Relaxed structures from a DFT study of HMe-amd adsorbed on Ru/Si-terminated CsCl-type RuSi(110)

They can include metastable forms and reference structures, such as a clean host or a free molecule. Learned potentials proposed many of the starting structures, and made any amorphous part.

A slab (C4H10N2Ru32Si32), relaxed in rev-vdW-DF2 with the first 32 atoms held:
80
Lattice="10.1525 0 0 -3.3842 9.5719 0 0 0 25" pbc="T T F"
Ru 0.846 1.196 6
Si 3.384 1.196 6
Ru 5.922 1.196 6
Si 8.46 1.196 6
Si 0 3.59 6
Ru 2.538 3.59 6
Si 5.076 3.59 6
Ru 7.614 3.59 6
Ru -0.846 5.982 6
Si 1.692 5.982 6
Ru 4.23 5.982 6
Si 6.768 5.982 6
Si -1.692 8.375 6
Ru 0.846 8.375 6
Si 3.384 8.375 6
Ru 5.922 8.375 6
Si 0 0 8.072
Ru 2.538 0 8.072
Si 5.076 0 8.072
Ru 7.614 0 8.072
Ru -0.846 2.393 8.072
Si 1.692 2.393 8.072
Ru 4.23 2.393 8.072
Si 6.768 2.393 8.072
Si -1.692 4.786 8.072
Ru 0.846 4.786 8.072
Si 3.384 4.786 8.072
Ru 5.922 4.786 8.072
Ru -2.538 7.179 8.072
Si 0 7.179 8.072
Ru 2.538 7.179 8.072
Si 5.076 7.179 8.072
Ru 0.855 1.188 10.078
Ru 5.92 1.19 10.079
Ru 2.53 3.596 10.066
Ru 7.606 3.594 10.07
Ru 4.216 5.99 10.094
Ru 0.844 8.358 10.061
Ru 5.915 8.369 10.07
Si 3.406 1.205 10.159
Si 8.447 1.193 10.152
Si 0.017 3.593 10.208
Si 5.082 3.588 10.16
Ru -0.844 5.96 10.225
Si 1.705 5.981 10.212
Si 6.766 6.009 10.217
Si -1.696 8.38 10.182
Si 3.376 8.382 10.172
Ru 2.598 0.021 12.085
Ru 7.612 0.005 12.117
Ru 4.258 2.412 12.113
Ru 9.284 2.353 12.087
Ru 5.898 4.773 12.107
Ru 2.525 7.234 12.137
Si 1.714 2.338 12.224
Ru 0.981 4.686 12.203
Ru 7.556 7.309 12.16
Si -0.004 0.035 12.253
Si 5.106 0.055 12.304
Si 6.773 2.389 12.328
Si 8.372 4.684 12.315
Si 3.41 4.813 12.265
Si 0.026 7.162 12.302
Si 5.078 7.185 12.262
N -1.093 6.819 13.774
C -1.197 5.387 14.075
N 0.177 4.783 14.246
H 0.011 3.781 14.421
H -0.889 8.769 14.539
C -1.123 7.759 14.916
H 7.029 5.493 15.034
H 1.391 6.318 15.05
C 8.024 5.064 15.231
H 7.9 3.973 15.315
C 1.053 5.309 15.318
H 1.94 4.665 15.378
H -2.127 7.794 15.364
H -0.385 7.501 15.692
H -1.766 5.451 16.198
H 0.544 5.325 16.295

A slab (C4H10N2Ru32Si32), relaxed in rev-vdW-DF2 with the first 32 atoms held:
80
Lattice="10.1525 0 0 -3.3842 9.5719 0 0 0 25" pbc="T T F"
Ru 0.846 1.196 6
Si 3.384 1.196 6
Ru 5.922 1.196 6
Si 8.46 1.196 6
Si 0 3.59 6
Ru 2.538 3.59 6
Si 5.076 3.59 6
Ru 7.614 3.59 6
Ru -0.846 5.982 6
Si 1.692 5.982 6
Ru 4.23 5.982 6
Si 6.768 5.982 6
Si -1.692 8.375 6
Ru 0.846 8.375 6
Si 3.384 8.375 6
Ru 5.922 8.375 6
Si 0 0 8.072
Ru 2.538 0 8.072
Si 5.076 0 8.072
Ru 7.614 0 8.072
Ru -0.846 2.393 8.072
Si 1.692 2.393 8.072
Ru 4.23 2.393 8.072
Si 6.768 2.393 8.072
Si -1.692 4.786 8.072
Ru 0.846 4.786 8.072
Si 3.384 4.786 8.072
Ru 5.922 4.786 8.072
Ru -2.538 7.179 8.072
Si 0 7.179 8.072
Ru 2.538 7.179 8.072
Si 5.076 7.179 8.072
Ru 0.859 1.206 10.078
Ru 5.921 1.2 10.101
Ru 2.529 3.598 10.087
Ru 7.567 3.61 10.138
Ru -0.881 6.003 10.105
Ru 0.85 8.372 10.082
Ru 5.946 8.383 10.075
Si 3.395 1.211 10.166
Si 8.46 1.183 10.177
Si 0.006 3.581 10.174
Si 5.072 3.571 10.171
Ru 4.292 5.947 10.15
Si 1.685 5.99 10.169
Si 6.757 6.011 10.223
Si -1.68 8.407 10.181
Si 3.405 8.38 10.195
Ru 2.592 0.042 12.111
Ru 7.616 0.012 12.147
Ru -0.826 2.342 12.114
Ru 4.227 2.436 12.129
Si -1.629 4.697 12.14
Si 3.313 4.746 12.147
Ru 0.814 4.801 12.122
Ru 2.557 7.165 12.11
Si 0.037 7.205 12.239
Ru 7.577 7.237 12.18
Si -3.381 9.561 12.241
Si 1.678 2.39 12.295
Si 6.766 2.383 12.312
Ru 6.08 4.835 12.338
Si 1.721 9.57 12.285
Si 5.053 7.236 12.538
N 5.281 6.063 14.066
C 6.562 5.559 14.316
N 7.58 6.633 14.293
H -1.652 6.193 14.428
H 3.288 6.253 14.685
C 4.208 5.755 15.021
H 4.007 4.675 15.096
H 6.445 8.192 15.162
H -1.94 8.399 15.238
H 7.769 4.116 15.338
C 7.396 7.673 15.336
H 6.041 3.733 15.354
C 6.764 4.554 15.426
H 4.487 6.151 16.012
H 7.406 7.235 16.348
H 6.672 5.021 16.424

A slab (C4H10N2Ru32Si32), relaxed in rev-vdW-DF2 with the first 32 atoms held:
80
Lattice="10.1525 0 0 -3.3842 9.5719 0 0 0 25" pbc="T T F"
Ru 0.846 1.196 6
Si 3.384 1.196 6
Ru 5.922 1.196 6
Si 8.46 1.196 6
Si 0 3.59 6
Ru 2.538 3.59 6
Si 5.076 3.59 6
Ru 7.614 3.59 6
Ru -0.846 5.982 6
Si 1.692 5.982 6
Ru 4.23 5.982 6
Si 6.768 5.982 6
Si -1.692 8.375 6
Ru 0.846 8.375 6
Si 3.384 8.375 6
Ru 5.922 8.375 6
Si 0 0 8.072
Ru 2.538 0 8.072
Si 5.076 0 8.072
Ru 7.614 0 8.072
Ru -0.846 2.393 8.072
Si 1.692 2.393 8.072
Ru 4.23 2.393 8.072
Si 6.768 2.393 8.072
Si -1.692 4.786 8.072
Ru 0.846 4.786 8.072
Si 3.384 4.786 8.072
Ru 5.922 4.786 8.072
Ru -2.538 7.179 8.072
Si 0 7.179 8.072
Ru 2.538 7.179 8.072
Si 5.076 7.179 8.072
Ru 0.851 1.191 10.071
Ru 5.93 1.188 10.066
Ru 2.539 3.595 10.079
Ru 7.606 3.596 10.079
Ru -0.84 5.986 10.069
Ru 4.232 6 10.062
Ru 0.859 8.368 10.095
Si 3.377 1.198 10.161
Si 8.443 1.195 10.211
Si 0.015 3.594 10.155
Si 5.054 3.584 10.158
Si 1.701 5.979 10.171
Si 6.776 5.977 10.183
Si -1.687 8.348 10.22
Si 3.371 8.384 10.216
Ru 5.919 8.398 10.23
Ru 2.56 0.019 12.107
Ru -0.819 2.44 12.089
Ru 4.203 2.375 12.113
Ru 0.855 4.79 12.117
Ru 5.865 4.764 12.085
Ru 2.558 7.131 12.139
Ru 7.476 0.109 12.215
Si 6.739 2.443 12.201
Ru -2.472 7.044 12.163
Si 0.072 0.113 12.309
Si 1.694 2.408 12.323
Si 3.357 4.732 12.309
Si 8.469 4.757 12.254
Si 0.002 7.181 12.263
Si 5.053 7.187 12.272
Si 1.662 9.544 12.281
N 6.172 7.533 13.75
C 6.269 8.967 14.063
N 4.853 9.466 14.288
H 5.826 5.614 14.547
H 8.669 1.917 14.724
H 4.309 8.7 14.709
C 6.079 6.624 14.911
H -1.951 8.788 14.963
C 8.096 1.082 15.158
H 7.038 1.372 15.182
C -2.918 9.257 15.201
H 0.643 0.766 15.299
H 7.04 6.566 15.443
H 5.285 6.936 15.616
H 8.452 0.883 16.182
H 6.883 8.869 16.173

A slab (C4H10N2Ru32Si32), relaxed in rev-vdW-DF2 with the first 32 atoms held:
80
Lattice="10.1525 0 0 -3.3842 9.5719 0 0 0 25" pbc="T T F"
Ru 0.846 1.196 6
Si 3.384 1.196 6
Ru 5.922 1.196 6
Si 8.46 1.196 6
Si 0 3.59 6
Ru 2.538 3.59 6
Si 5.076 3.59 6
Ru 7.614 3.59 6
Ru -0.846 5.982 6
Si 1.692 5.982 6
Ru 4.23 5.982 6
Si 6.768 5.982 6
Si -1.692 8.375 6
Ru 0.846 8.375 6
Si 3.384 8.375 6
Ru 5.922 8.375 6
Si 0 0 8.072
Ru 2.538 0 8.072
Si 5.076 0 8.072
Ru 7.614 0 8.072
Ru -0.846 2.393 8.072
Si 1.692 2.393 8.072
Ru 4.23 2.393 8.072
Si 6.768 2.393 8.072
Si -1.692 4.786 8.072
Ru 0.846 4.786 8.072
Si 3.384 4.786 8.072
Ru 5.922 4.786 8.072
Ru -2.538 7.179 8.072
Si 0 7.179 8.072
Ru 2.538 7.179 8.072
Si 5.076 7.179 8.072
Ru 0.818 1.22 10.119
Ru 5.924 1.199 10.083
Ru 2.507 3.614 10.119
Ru 7.632 3.581 10.104
Ru -0.802 5.95 10.128
Ru 4.227 5.979 10.09
Ru 0.835 8.375 10.09
Ru 5.932 8.376 10.084
Si 3.395 1.187 10.185
Si 8.451 1.192 10.196
Si -0.002 3.585 10.217
Si 5.08 3.592 10.178
Si 1.699 5.981 10.215
Si 6.756 5.987 10.188
Si -1.694 8.379 10.18
Si 3.383 8.373 10.159
Ru 2.523 0.002 12.133
Ru 4.262 2.395 12.12
Ru 5.901 4.784 12.131
Ru -2.525 7.177 12.121
Ru 2.543 7.21 12.119
Ru 4.222 9.536 12.112
Si 1.767 2.375 12.166
Ru 9.263 2.422 12.2
Si 8.409 4.805 12.195
Si 0.001 7.2 12.207
Si 6.755 9.543 12.236
Si 5.071 0.017 12.294
Si 6.759 2.376 12.262
Ru 0.866 4.727 12.283
Si 3.398 4.804 12.268
Si 5.085 7.165 12.296
H 0.436 2.244 14.273
N 0.496 4.754 14.444
N -0.474 2.628 14.574
H 1.868 6.305 14.729
H 9.075 0.663 14.92
H 0.185 6.78 15.022
C -0.276 3.926 15.088
C 0.917 5.965 15.16
C 8.932 1.647 15.383
H 7.857 1.87 15.35
H 1.062 5.777 16.235
H 8.109 3.879 16.28
C -1.026 4.289 16.336
H 9.281 1.616 16.427
H -1.105 5.375 16.444
H -0.555 3.876 17.243

A slab (C4H10N2Ru32Si32), relaxed in rev-vdW-DF2 with the first 32 atoms held:
80
Lattice="10.1525 0 0 -3.3842 9.5719 0 0 0 25" pbc="T T F"
Ru 0.846 1.196 6
Si 3.384 1.196 6
Ru 5.922 1.196 6
Si 8.46 1.196 6
Si 0 3.59 6
Ru 2.538 3.59 6
Si 5.076 3.59 6
Ru 7.614 3.59 6
Ru -0.846 5.982 6
Si 1.692 5.982 6
Ru 4.23 5.982 6
Si 6.768 5.982 6
Si -1.692 8.375 6
Ru 0.846 8.375 6
Si 3.384 8.375 6
Ru 5.922 8.375 6
Si 0 0 8.072
Ru 2.538 0 8.072
Si 5.076 0 8.072
Ru 7.614 0 8.072
Ru -0.846 2.393 8.072
Si 1.692 2.393 8.072
Ru 4.23 2.393 8.072
Si 6.768 2.393 8.072
Si -1.692 4.786 8.072
Ru 0.846 4.786 8.072
Si 3.384 4.786 8.072
Ru 5.922 4.786 8.072
Ru -2.538 7.179 8.072
Si 0 7.179 8.072
Ru 2.538 7.179 8.072
Si 5.076 7.179 8.072
Ru 0.849 1.19 10.081
Ru 5.918 1.19 10.093
Ru 2.546 3.59 10.091
Ru 7.607 3.591 10.081
Ru -0.85 5.993 10.089
Ru 4.179 6.017 10.133
Ru 0.895 8.337 10.133
Ru 5.917 8.368 10.096
Si 3.381 1.204 10.183
Si 8.465 1.202 10.168
Si -0.005 3.582 10.153
Si 5.078 3.584 10.18
Si 1.69 5.981 10.209
Si 6.776 5.985 10.184
Si -1.698 8.374 10.184
Si 3.388 8.377 10.221
Ru 7.64 0.035 12.122
Ru -0.837 2.403 12.108
Ru 4.236 2.396 12.135
Ru 0.824 4.759 12.098
Ru 5.922 4.788 12.114
Ru -2.535 7.183 12.139
Ru -0.844 9.569 12.116
Si 5.062 0.027 12.198
Si 3.393 4.765 12.216
Si -0.018 7.169 12.239
Si 5.107 7.182 12.231
Si 0.018 0.018 12.287
Si 1.695 2.376 12.289
Si 6.786 2.421 12.284
Si 8.446 4.78 12.286
Ru 2.551 7.189 12.324
H 1.733 5.117 14.151
H 3.988 8.958 14.364
N 2.554 7.424 14.519
C 3.166 8.65 15.036
N 1.514 5.437 15.11
H 2.446 9.488 15.071
H 0.565 3.624 15.35
C 1.942 6.673 15.417
C 0.714 4.546 15.927
H 3.611 8.51 16.034
H -0.282 4.966 16.145
C 1.694 7.15 16.825
H 1.425 8.213 16.833
H 1.217 4.29 16.872
H 0.883 6.584 17.293
H 2.595 7.025 17.446
